Relaxed structures from a DFT study of Si in place of Al paired with C in place of N at the 180° domain wall on (10-10) in wurtzite AlN

They can include metastable forms and reference structures, such as a clean host or a free molecule. Learned potentials proposed many of the starting structures, and made any amorphous part.

The defect with the wall at one place (Al107CN107Si), relaxed in r2SCAN+rVV10:
216
Lattice="9.9454 0 0 0 9.3111 0 -0.0006 1.5534 24.2525" pbc="T T T"
N 2.714 2.243 0.938
Al 4.634 2.242 0.947
N 7.686 2.242 0.936
Al 9.606 2.243 0.946
N 2.714 5.346 0.937
Al 4.635 5.346 0.946
N 7.686 5.346 0.934
Al 9.607 5.346 0.942
N 2.714 8.449 0.938
Al 4.635 8.449 0.947
N 7.686 8.45 0.937
Al 9.606 8.449 0.946
N 0.244 0.69 1.81
Al 2.132 0.69 1.802
N 5.217 0.69 1.812
Al 7.104 0.69 1.802
N 0.244 3.795 1.81
Al 2.132 3.794 1.802
N 5.217 3.794 1.812
Al 7.105 3.795 1.801
N 0.244 6.897 1.81
Al 2.132 6.897 1.802
N 5.217 6.897 1.812
Al 7.105 6.897 1.802
N 2.723 0.691 3.599
Al 4.619 0.691 3.61
N 7.696 0.691 3.599
Al 9.592 0.691 3.609
N 2.723 3.794 3.599
Al 4.619 3.794 3.61
N 7.696 3.795 3.599
Al 9.592 3.795 3.609
N 2.723 6.898 3.599
Al 4.619 6.898 3.61
N 7.696 6.898 3.599
Al 9.592 6.897 3.609
N 0.236 2.243 4.495
Al 2.133 2.243 4.491
N 5.209 2.243 4.496
Al 7.106 2.243 4.491
N 0.236 5.346 4.495
Al 2.133 5.346 4.49
N 5.209 5.346 4.496
Al 7.106 5.346 4.491
N 0.236 8.45 4.495
Al 2.133 8.45 4.49
N 5.209 8.45 4.496
Al 7.106 8.45 4.491
N 2.73 2.243 6.284
Al 4.618 2.243 6.298
N 7.702 2.243 6.284
Al 9.59 2.243 6.297
N 2.73 5.346 6.283
Al 4.618 5.346 6.298
N 7.703 5.346 6.284
Al 9.59 5.346 6.297
N 2.73 8.45 6.283
Al 4.618 8.45 6.298
N 7.703 8.45 6.284
Al 9.59 8.45 6.297
N 0.227 0.691 7.158
Al 2.147 0.691 7.154
N 5.2 0.691 7.158
Al 7.12 0.691 7.155
N 0.227 3.794 7.158
Al 2.147 3.794 7.154
N 5.2 3.794 7.159
Al 7.12 3.794 7.155
N 0.227 6.898 7.155
Al 2.147 6.898 7.152
N 5.2 6.898 7.158
Al 7.12 6.898 7.155
Al 0.324 0.692 9.04
N 2.244 0.691 9.03
Al 5.297 0.691 9.039
N 7.217 0.692 9.032
Al 0.324 3.794 9.04
N 2.244 3.794 9.03
Al 5.297 3.794 9.039
N 7.217 3.794 9.032
Al 0.324 6.898 9.036
N 2.245 6.898 9.027
Al 5.298 6.898 9.039
N 7.217 6.898 9.031
Al 2.823 2.243 9.898
N 4.712 2.243 9.905
Al 7.799 2.243 9.9
N 9.687 2.243 9.908
Al 2.825 5.347 9.893
N 4.714 5.347 9.905
Al 7.798 5.346 9.898
N 9.685 5.347 9.901
Al 2.825 8.449 9.893
N 4.713 8.45 9.905
N 9.685 8.449 9.901
Al 7.798 8.451 9.897
Al 0.332 2.243 11.711
N 2.23 2.243 11.695
Al 5.312 2.243 11.7
N 7.207 2.243 11.695
Al 0.336 5.346 11.697
N 2.233 5.349 11.688
Al 5.312 5.346 11.701
N 7.206 5.347 11.695
N 2.232 8.448 11.688
Al 0.336 8.451 11.697
Al 5.312 8.451 11.701
N 7.205 8.45 11.694
Al 2.821 3.799 12.582
N 4.717 3.794 12.586
Al 7.789 3.794 12.598
N 9.689 3.803 12.589
Al 2.82 6.898 12.585
N 4.719 6.898 12.592
Al 7.793 6.898 12.588
N 9.692 6.898 12.585
Al 2.821 9.998 12.582
N 4.717 10.003 12.586
Al 7.789 10.003 12.598
N 9.689 9.994 12.589
Al 0.344 3.805 14.39
N 2.253 3.819 14.372
Al 5.284 3.79 14.386
N 7.175 3.796 14.384
Al 0.335 6.899 14.376
N 2.235 6.899 14.382
Al 5.311 6.899 14.383
N 7.204 6.898 14.384
Al 0.344 9.992 14.39
N 2.253 9.978 14.372
Al 5.284 10.007 14.386
N 7.175 10.002 14.384
Al 2.754 2.243 15.265
N 4.668 2.243 15.293
Al 7.793 2.243 15.287
Al 7.793 5.34 15.268
Al 2.828 5.353 15.273
N 4.721 5.352 15.287
N 9.688 5.368 15.276
Al 2.828 8.444 15.273
N 4.721 8.445 15.287
N 9.688 8.43 15.276
Al 7.793 8.457 15.268
C 9.736 2.243 15.376
Al 0.335 5.34 17.049
Al 0.335 8.457 17.049
Si 0.346 2.243 17.062
N 2.153 2.243 17.114
Al 5.285 2.243 17.067
N 7.161 2.243 17.084
N 2.228 5.345 17.073
Al 5.313 5.344 17.07
N 7.22 5.338 17.077
N 2.228 8.453 17.073
Al 5.312 8.453 17.07
N 7.219 8.459 17.078
N 9.729 3.714 17.955
Al 2.814 3.808 17.98
N 4.702 3.795 17.97
Al 7.789 3.774 17.954
Al 2.824 6.899 17.963
N 4.725 6.899 17.968
Al 7.798 6.899 17.963
N 9.697 6.899 17.967
Al 2.813 9.989 17.98
N 4.701 10.003 17.97
Al 7.788 10.024 17.954
N 9.729 10.083 17.955
Al 0.346 3.783 19.778
N 2.237 3.795 19.771
Al 5.311 3.794 19.757
N 7.216 3.794 19.752
Al 0.342 6.899 19.756
N 2.24 6.899 19.76
Al 5.311 6.899 19.759
N 7.21 6.899 19.758
Al 0.346 10.014 19.778
N 2.237 10.003 19.771
Al 5.311 10.003 19.757
N 7.216 10.004 19.752
Al 7.799 5.347 20.645
N 9.696 5.343 20.644
Al 7.799 8.451 20.645
N 9.696 8.455 20.644
Al 2.836 2.243 20.658
N 4.729 2.243 20.656
Al 7.799 2.243 20.652
N 9.695 2.243 20.667
Al 2.832 5.35 20.654
N 4.727 5.346 20.655
Al 2.832 8.448 20.654
N 4.727 8.452 20.655
N 2.231 2.244 22.447
N 7.202 2.244 22.443
N 2.229 5.348 22.444
N 7.204 5.346 22.44
N 2.229 8.45 22.444
N 7.204 8.452 22.44
Al 0.343 2.243 22.465
Al 5.315 2.244 22.458
Al 0.341 5.347 22.452
Al 5.315 5.347 22.455
Al 0.341 8.451 22.452
Al 5.315 8.451 22.455
Al 2.813 3.797 23.315
N 4.733 3.796 23.318
Al 7.785 3.796 23.313
N 9.705 3.797 23.318
Al 2.812 6.899 23.314
N 4.733 6.899 23.317
Al 7.784 6.899 23.31
N 9.704 6.899 23.311
Al 2.813 10.002 23.315
N 4.733 10.002 23.318
Al 7.785 10.002 23.313
N 9.705 10.001 23.318

The defect with the wall at one place (Al107CN107Si), relaxed in r2SCAN+rVV10:
216
Lattice="9.9454 0 0 0 9.3111 0 -0.0006 1.5534 24.2525" pbc="T T T"
N 2.723 2.241 0.939
Al 4.642 2.241 0.947
N 7.695 2.241 0.935
Al 9.616 2.241 0.944
N 2.723 5.345 0.94
Al 4.643 5.345 0.947
N 7.695 5.345 0.938
Al 9.616 5.346 0.947
N 2.723 8.448 0.94
Al 4.643 8.448 0.947
N 7.696 8.448 0.939
Al 9.616 8.447 0.948
N 0.254 0.69 1.809
Al 2.142 0.689 1.805
N 5.226 0.69 1.813
Al 7.114 0.69 1.801
N 0.254 3.792 1.809
Al 2.142 3.793 1.805
N 5.226 3.793 1.813
Al 7.114 3.792 1.801
N 0.253 6.896 1.816
Al 2.141 6.896 1.808
N 5.228 6.896 1.813
Al 7.117 6.896 1.806
N 2.734 0.689 3.603
Al 4.628 0.689 3.609
N 7.707 0.692 3.596
Al 9.603 0.689 3.605
N 2.734 3.793 3.602
Al 4.628 3.794 3.609
N 7.707 3.79 3.596
Al 9.604 3.793 3.605
N 2.733 6.897 3.603
Al 4.627 6.897 3.608
N 7.71 6.897 3.603
Al 9.607 6.897 3.619
N 0.248 2.241 4.493
Al 2.147 2.241 4.496
N 5.221 2.241 4.5
Al 7.12 2.241 4.493
N 0.251 5.337 4.497
Al 2.15 5.346 4.506
N 5.223 5.346 4.494
Al 7.118 5.341 4.49
Al 2.15 8.448 4.506
N 5.223 8.448 4.494
N 0.251 8.457 4.497
Al 7.118 8.452 4.49
N 2.736 2.241 6.292
Al 4.629 2.241 6.29
N 7.705 2.241 6.29
Al 9.604 2.241 6.283
N 2.765 5.344 6.292
Al 4.656 5.35 6.294
N 7.687 5.321 6.28
Al 9.596 5.335 6.298
N 2.765 8.45 6.292
Al 4.656 8.444 6.294
N 7.687 8.473 6.28
Al 9.596 8.459 6.298
N 0.251 0.71 7.184
Al 2.146 0.682 7.176
N 5.218 0.695 7.195
Al 7.112 0.695 7.181
N 0.251 3.772 7.184
Al 2.147 3.8 7.176
N 5.218 3.788 7.195
Al 7.112 3.787 7.181
Al 2.147 6.897 7.195
N 5.272 6.897 7.201
Al 7.185 6.897 7.173
C 0.204 6.897 7.283
N 2.72 0.681 8.986
Al 4.627 0.687 8.977
N 7.712 0.687 8.981
Al 9.605 0.683 8.957
N 2.72 3.802 8.986
Al 4.627 3.796 8.978
N 7.712 3.795 8.981
Al 9.605 3.799 8.957
N 2.779 6.897 8.992
Al 4.655 6.897 8.975
N 7.786 6.897 9.021
Si 9.594 6.896 8.97
N 0.242 2.241 9.875
Al 2.142 2.241 9.871
N 5.215 2.241 9.876
Al 7.115 2.241 9.871
N 5.238 5.345 9.878
Al 7.126 5.332 9.888
N 0.21 5.426 9.863
Al 2.151 5.366 9.862
N 0.21 8.367 9.863
Al 2.15 8.428 9.862
N 5.237 8.449 9.878
Al 7.125 8.462 9.888
N 2.729 2.241 11.666
Al 4.628 2.241 11.667
N 7.699 2.241 11.668
Al 9.597 2.241 11.664
N 2.723 5.346 11.66
Al 4.628 5.346 11.665
N 7.703 5.345 11.679
Al 9.593 5.357 11.686
N 2.723 8.448 11.66
Al 4.628 8.448 11.665
N 7.703 8.449 11.679
Al 9.593 8.437 11.686
N 0.243 3.797 12.552
Al 2.14 3.793 12.553
N 5.213 3.795 12.563
Al 7.107 3.791 12.562
N 0.244 6.897 12.575
Al 2.14 6.897 12.56
N 5.21 6.897 12.564
Al 7.104 6.897 12.565
N 0.242 9.997 12.552
Al 2.14 10.001 12.553
N 5.213 9.999 12.563
Al 7.107 10.003 12.562
N 2.735 3.795 14.348
N 2.735 10 14.348
Al 4.623 3.794 14.363
N 7.71 3.793 14.352
Al 9.598 3.794 14.36
N 2.736 6.897 14.351
Al 4.624 6.897 14.365
N 7.708 6.897 14.355
Al 9.596 6.897 14.373
Al 4.623 10.001 14.363
N 7.71 10.001 14.352
Al 9.598 10 14.36
N 0.235 2.242 15.219
Al 2.155 2.242 15.218
N 5.206 2.242 15.225
Al 7.126 2.242 15.222
N 0.234 5.343 15.226
Al 2.154 5.345 15.221
N 5.206 5.345 15.226
Al 7.126 5.344 15.223
Al 2.154 8.45 15.221
N 5.206 8.45 15.226
N 0.234 8.451 15.226
Al 7.126 8.45 15.223
Al 0.333 2.242 17.103
N 2.253 2.242 17.095
Al 5.305 2.242 17.106
N 7.226 2.242 17.098
Al 0.333 5.345 17.107
N 2.253 5.346 17.097
Al 5.305 5.346 17.107
N 7.225 5.345 17.099
N 2.253 8.45 17.097
Al 5.305 8.45 17.107
N 7.225 8.45 17.099
Al 0.333 8.45 17.107
Al 2.835 3.793 17.962
N 4.722 3.793 17.972
Al 7.808 3.793 17.963
N 9.696 3.793 17.971
Al 2.835 6.897 17.962
N 4.723 6.897 17.972
Al 7.807 6.898 17.963
N 9.696 6.897 17.971
Al 2.835 10.002 17.962
N 4.722 10.002 17.972
Al 7.808 10.001 17.963
N 9.696 10.002 17.971
Al 0.347 3.794 19.769
N 2.244 3.794 19.759
Al 5.32 3.794 19.77
N 7.217 3.794 19.76
Al 0.347 6.898 19.77
N 2.244 6.898 19.76
Al 5.32 6.898 19.77
N 7.216 6.898 19.76
Al 0.347 10.002 19.769
N 2.244 10.002 19.759
Al 5.32 10.002 19.77
N 7.216 10.001 19.76
Al 2.834 2.242 20.651
N 4.73 2.242 20.657
Al 7.806 2.242 20.651
N 9.703 2.242 20.656
Al 2.834 5.346 20.651
N 4.73 5.346 20.656
Al 7.806 5.346 20.651
N 9.703 5.346 20.655
Al 2.834 8.45 20.651
N 4.73 8.45 20.657
Al 7.806 8.45 20.651
N 9.703 8.45 20.656
N 2.237 2.242 22.445
N 7.209 2.242 22.444
N 2.237 5.346 22.445
N 7.209 5.346 22.444
N 2.237 8.45 22.445
N 7.209 8.45 22.444
Al 0.349 2.242 22.458
Al 5.321 2.242 22.459
Al 0.349 5.346 22.458
Al 5.321 5.346 22.458
Al 0.349 8.45 22.458
Al 5.322 8.45 22.459
Al 2.819 3.794 23.315
N 4.74 3.794 23.319
Al 7.793 3.794 23.313
N 9.712 3.794 23.316
Al 2.819 6.898 23.316
N 4.74 6.898 23.319
Al 7.793 6.898 23.315
N 9.712 6.898 23.318
Al 2.819 10.001 23.316
N 4.739 10.002 23.319
Al 7.793 10.001 23.315
N 9.712 10.001 23.319

The defect with the wall at one place (Al107CN107Si), relaxed in r2SCAN+rVV10:
216
Lattice="9.9454 0 0 0 9.3111 0 -0.0006 1.5534 24.2525" pbc="T T T"
N 2.71 2.242 0.934
Al 4.63 2.242 0.944
N 7.682 2.242 0.936
Al 9.602 2.242 0.945
N 2.709 5.347 0.934
Al 4.63 5.346 0.944
N 7.682 5.346 0.936
Al 9.602 5.347 0.944
N 2.71 8.45 0.935
Al 4.63 8.45 0.944
N 7.682 8.45 0.936
Al 9.602 8.45 0.944
N 0.239 0.69 1.81
Al 2.127 0.69 1.8
N 5.213 0.691 1.81
Al 7.101 0.69 1.802
N 0.239 3.794 1.808
Al 2.127 3.794 1.798
N 5.213 3.794 1.809
Al 7.1 3.794 1.802
N 0.239 6.898 1.81
Al 2.127 6.898 1.8
N 5.213 6.898 1.81
Al 7.101 6.898 1.802
N 2.718 0.691 3.596
Al 4.615 0.691 3.608
N 7.691 0.69 3.6
Al 9.587 0.69 3.609
N 2.719 3.795 3.593
Al 4.615 3.795 3.607
N 7.691 3.795 3.6
Al 9.587 3.795 3.606
N 2.718 6.899 3.596
Al 4.615 6.898 3.608
N 7.691 6.899 3.6
Al 9.587 6.899 3.609
N 0.231 2.244 4.492
Al 2.128 2.244 4.484
N 5.206 2.243 4.494
Al 7.102 2.242 4.492
N 0.231 5.345 4.492
Al 2.128 5.345 4.484
N 5.206 5.346 4.494
Al 7.102 5.347 4.492
N 0.229 8.45 4.498
Al 2.125 8.45 4.487
N 5.206 8.45 4.494
Al 7.104 8.45 4.495
N 2.728 2.247 6.274
Al 4.613 2.244 6.294
N 7.696 2.24 6.288
Al 9.587 2.241 6.294
N 2.728 5.342 6.274
Al 4.613 5.345 6.294
N 7.697 5.349 6.288
Al 9.587 5.348 6.294
N 2.724 8.45 6.278
Al 4.609 8.45 6.292
N 7.697 8.45 6.292
Al 9.589 8.45 6.309
Al 2.148 0.696 7.143
Al 2.144 3.795 7.146
Al 2.148 6.893 7.143
N 0.233 0.698 7.154
N 5.184 0.69 7.157
Al 7.105 0.69 7.163
N 0.225 3.795 7.152
N 5.196 3.795 7.16
Al 7.116 3.795 7.154
N 0.233 6.891 7.154
N 5.184 6.899 7.157
Al 7.105 6.9 7.163
Al 0.339 0.701 9.042
N 2.274 0.714 9.014
Al 5.266 0.686 9.039
N 7.178 0.692 9.039
Al 0.324 3.795 9.028
N 2.245 3.795 9.027
Al 5.3 3.795 9.038
N 7.214 3.795 9.035
Al 0.339 6.889 9.042
N 2.274 6.876 9.014
Al 5.266 6.903 9.039
N 7.178 6.898 9.039
N 4.715 2.25 9.916
Al 7.797 2.235 9.885
Al 2.833 2.25 9.889
N 9.684 2.262 9.901
Al 2.833 5.34 9.889
N 4.715 5.34 9.916
N 9.684 5.328 9.901
Al 7.798 5.355 9.885
Al 2.765 8.45 9.881
N 4.664 8.45 9.923
Al 7.798 8.45 9.903
C 9.732 8.45 10.003
Al 0.339 2.236 11.677
N 2.23 2.241 11.695
Al 5.318 2.24 11.699
N 7.223 2.235 11.702
N 2.23 5.349 11.695
Al 5.318 5.35 11.699
Al 0.339 5.353 11.677
N 7.223 5.355 11.702
Si 0.35 8.451 11.689
N 2.155 8.45 11.736
Al 5.292 8.451 11.697
N 7.164 8.451 11.709
Al 2.825 3.795 12.585
N 4.727 3.795 12.592
Al 7.799 3.795 12.587
N 9.699 3.795 12.59
Al 2.814 6.886 12.602
N 4.704 6.899 12.594
Al 7.79 6.92 12.577
N 9.732 6.98 12.579
N 9.732 9.921 12.579
Al 2.814 10.016 12.602
N 4.704 10.002 12.594
Al 7.79 9.981 12.577
Al 0.346 3.795 14.379
N 2.242 3.795 14.383
Al 5.315 3.795 14.382
N 7.213 3.795 14.382
Al 0.35 6.911 14.4
N 2.239 6.899 14.394
Al 5.315 6.9 14.38
N 7.219 6.9 14.376
Al 0.35 9.991 14.4
N 2.239 10.003 14.394
Al 5.315 10.002 14.38
N 7.219 10.002 14.376
Al 2.832 2.246 15.283
N 4.729 2.242 15.278
Al 7.799 2.243 15.275
N 9.699 2.239 15.267
Al 2.832 5.344 15.283
N 4.728 5.348 15.278
Al 7.798 5.347 15.275
N 9.699 5.351 15.267
Al 2.835 8.451 15.286
N 4.731 8.451 15.279
Al 7.798 8.451 15.281
N 9.697 8.451 15.29
Al 0.34 2.243 17.069
N 2.238 2.244 17.07
Al 5.315 2.243 17.072
N 7.213 2.243 17.067
Al 0.34 5.348 17.069
N 2.238 5.347 17.07
Al 5.315 5.347 17.072
N 7.213 5.348 17.067
Al 0.342 8.451 17.081
N 2.24 8.451 17.073
Al 5.314 8.451 17.074
N 7.212 8.451 17.071
Al 2.827 3.795 17.968
N 4.725 3.795 17.965
Al 7.799 3.795 17.965
N 9.697 3.795 17.96
Al 2.828 6.898 17.969
N 4.725 6.899 17.966
Al 7.799 6.899 17.967
N 9.697 6.897 17.966
Al 2.828 10.004 17.969
N 4.725 10.003 17.966
Al 7.799 10.003 17.967
N 9.697 10.005 17.966
Al 0.337 3.795 19.759
N 2.236 3.796 19.757
Al 5.31 3.795 19.761
N 7.21 3.795 19.755
Al 0.338 6.898 19.763
N 2.236 6.899 19.758
Al 5.31 6.899 19.762
N 7.209 6.899 19.757
Al 0.337 10.004 19.762
N 2.236 10.003 19.758
Al 5.31 10.003 19.762
N 7.209 10.003 19.757
Al 7.799 2.244 20.65
Al 7.799 5.347 20.65
Al 2.827 2.244 20.65
N 4.722 2.244 20.653
N 9.695 2.245 20.653
Al 2.827 5.347 20.65
N 4.722 5.347 20.653
N 9.695 5.346 20.653
Al 2.827 8.451 20.65
N 4.722 8.451 20.653
Al 7.8 8.451 20.65
N 9.695 8.451 20.653
N 2.227 2.244 22.441
N 7.2 2.244 22.441
N 2.226 5.347 22.441
N 7.199 5.347 22.441
N 2.227 8.451 22.441
N 7.199 8.451 22.441
Al 0.338 2.244 22.455
Al 5.311 2.244 22.455
Al 0.338 5.347 22.455
Al 5.311 5.347 22.455
Al 0.338 8.451 22.455
Al 5.311 8.451 22.455
Al 2.809 3.795 23.311
N 4.729 3.796 23.316
Al 7.782 3.796 23.313
N 9.701 3.795 23.316
Al 2.809 6.899 23.311
N 4.729 6.899 23.316
Al 7.781 6.899 23.312
N 9.701 6.899 23.316
Al 2.809 10.003 23.312
N 4.729 10.003 23.316
Al 7.781 10.003 23.312
N 9.701 10.003 23.316

The defect with the wall at one place (Al107CN107Si), relaxed in r2SCAN+rVV10:
216
Lattice="9.9454 0 0 0 9.3111 0 -0.0006 1.5534 24.2525" pbc="T T T"
N 2.707 2.242 0.937
Al 4.628 2.242 0.944
N 7.68 2.242 0.934
Al 9.6 2.241 0.944
N 2.707 5.346 0.936
Al 4.627 5.346 0.944
N 7.68 5.346 0.933
Al 9.6 5.346 0.944
N 2.708 8.45 0.936
Al 4.628 8.45 0.945
N 7.68 8.45 0.934
Al 9.6 8.45 0.944
N 0.237 0.69 1.811
Al 2.125 0.69 1.803
N 5.21 0.69 1.81
Al 7.098 0.69 1.8
N 0.237 3.794 1.809
Al 2.125 3.794 1.802
N 5.21 3.794 1.81
Al 7.098 3.794 1.798
N 0.237 6.898 1.811
Al 2.125 6.898 1.803
N 5.21 6.898 1.81
Al 7.098 6.898 1.8
N 2.715 0.69 3.6
Al 4.61 0.69 3.607
N 7.687 0.69 3.596
Al 9.583 0.689 3.608
N 2.715 3.794 3.6
Al 4.61 3.794 3.606
N 7.688 3.794 3.593
Al 9.583 3.794 3.604
N 2.715 6.899 3.6
Al 4.61 6.898 3.607
N 7.688 6.898 3.596
Al 9.583 6.899 3.608
N 0.229 2.243 4.492
Al 2.127 2.242 4.496
N 5.2 2.243 4.494
Al 7.099 2.243 4.489
N 0.229 5.345 4.492
Al 2.127 5.347 4.496
N 5.2 5.345 4.494
Al 7.099 5.345 4.489
N 0.227 8.45 4.499
Al 2.125 8.45 4.498
N 5.201 8.45 4.494
Al 7.101 8.45 4.493
N 2.713 2.242 6.29
Al 4.611 2.242 6.29
N 7.686 2.245 6.278
Al 9.586 2.241 6.287
N 2.713 5.346 6.29
Al 4.611 5.346 6.29
N 7.686 5.343 6.278
Al 9.586 5.347 6.287
N 2.711 8.45 6.291
Al 4.609 8.45 6.29
N 7.687 8.45 6.285
Al 9.587 8.45 6.302
N 0.228 0.697 7.185
Al 2.123 0.69 7.188
N 5.196 0.691 7.178
Al 7.089 0.694 7.167
N 0.227 3.794 7.179
Al 2.122 3.794 7.178
N 5.2 3.794 7.184
Al 7.095 3.794 7.171
N 0.228 6.891 7.185
Al 2.123 6.899 7.188
N 5.196 6.897 7.177
Al 7.089 6.894 7.167
N 2.741 0.688 8.982
Al 4.628 0.684 8.985
N 7.669 0.718 8.95
Al 9.564 0.708 8.991
N 2.724 3.794 8.974
Al 4.609 3.794 8.983
N 7.692 3.794 8.967
Al 9.579 3.794 8.975
N 2.741 6.901 8.982
Al 4.628 6.904 8.985
N 7.669 6.871 8.95
Al 9.564 6.881 8.991
Al 2.139 2.238 9.834
Al 7.107 2.247 9.83
N 0.22 2.265 9.847
N 0.22 5.324 9.847
Al 7.107 5.341 9.83
Al 2.139 5.35 9.834
Al 2.097 8.45 9.835
N 5.224 8.45 9.845
Al 7.189 8.45 9.837
N 5.192 2.247 9.855
N 5.192 5.342 9.855
C 0.133 8.45 9.961
Al 0.325 2.235 11.708
N 2.239 2.238 11.725
Al 5.301 2.239 11.723
N 7.234 2.234 11.72
Al 0.325 5.354 11.708
N 2.239 5.351 11.725
Al 5.301 5.35 11.723
N 7.234 5.355 11.72
Si 0.353 8.45 11.722
Al 5.313 8.45 11.71
N 7.209 8.45 11.729
N 2.169 8.45 11.787
Al 2.828 3.795 12.579
N 4.72 3.795 12.594
Al 7.802 3.795 12.58
N 9.692 3.795 12.596
Al 2.827 6.887 12.602
N 4.709 6.905 12.59
Al 7.805 6.915 12.574
N 9.729 6.979 12.585
N 9.729 9.921 12.585
Al 2.827 10.013 12.602
N 4.709 9.995 12.59
Al 7.805 9.986 12.574
Al 0.351 3.795 14.385
N 2.245 3.795 14.384
Al 5.319 3.795 14.386
N 7.214 3.795 14.38
Al 0.358 6.91 14.409
N 2.245 6.897 14.399
Al 5.322 6.901 14.382
N 7.223 6.899 14.375
Al 0.358 9.991 14.408
N 2.245 10.004 14.398
Al 5.322 10 14.383
N 7.223 10.001 14.375
Al 2.834 2.247 15.283
N 4.732 2.241 15.277
Al 7.8 2.243 15.273
N 9.701 2.239 15.269
Al 2.834 5.343 15.283
N 4.732 5.349 15.277
Al 7.8 5.346 15.273
N 9.701 5.351 15.269
Al 2.838 8.45 15.286
N 4.735 8.45 15.279
Al 7.802 8.45 15.279
N 9.701 8.45 15.291
Al 0.343 2.243 17.07
N 2.241 2.244 17.072
Al 5.318 2.243 17.072
N 7.216 2.242 17.067
Al 0.343 5.347 17.071
N 2.241 5.346 17.072
Al 5.318 5.347 17.072
N 7.216 5.348 17.067
Al 0.345 8.45 17.083
N 2.243 8.45 17.075
Al 5.317 8.45 17.074
N 7.215 8.45 17.07
Al 2.829 3.795 17.969
N 4.727 3.795 17.964
Al 7.801 3.795 17.964
N 9.699 3.795 17.961
Al 2.83 6.897 17.97
N 4.727 6.898 17.966
Al 7.801 6.898 17.966
N 9.7 6.897 17.967
Al 2.83 10.004 17.97
N 4.727 10.003 17.966
Al 7.801 10.003 17.966
N 9.699 10.004 17.967
Al 0.338 3.795 19.76
N 2.237 3.795 19.758
Al 5.311 3.795 19.761
N 7.21 3.795 19.755
Al 0.339 6.898 19.763
N 2.238 6.898 19.759
Al 5.311 6.899 19.762
N 7.21 6.899 19.756
Al 0.339 10.004 19.763
N 2.238 10.003 19.759
Al 5.311 10.003 19.762
N 7.21 10.003 19.756
Al 7.8 2.244 20.649
Al 7.8 5.347 20.649
Al 7.8 8.451 20.649
Al 2.828 2.244 20.651
N 4.723 2.244 20.653
N 9.695 2.244 20.653
Al 2.828 5.347 20.651
N 4.723 5.347 20.653
N 9.695 5.346 20.653
Al 2.828 8.451 20.651
N 4.723 8.451 20.653
N 9.696 8.451 20.653
N 2.226 2.244 22.442
N 7.199 2.244 22.44
N 2.226 5.347 22.442
N 7.199 5.347 22.44
N 2.226 8.451 22.442
N 7.199 8.451 22.44
Al 0.338 2.244 22.455
Al 5.311 2.244 22.455
Al 0.338 5.347 22.455
Al 5.311 5.347 22.455
Al 0.338 8.451 22.455
Al 5.311 8.451 22.455
Al 2.808 3.795 23.313
N 4.728 3.795 23.316
Al 7.781 3.795 23.311
N 9.701 3.795 23.316
Al 2.808 6.899 23.313
N 4.728 6.899 23.316
Al 7.781 6.899 23.311
N 9.701 6.899 23.315
Al 2.808 10.003 23.313
N 4.728 10.003 23.316
Al 7.781 10.003 23.311
N 9.701 10.003 23.316
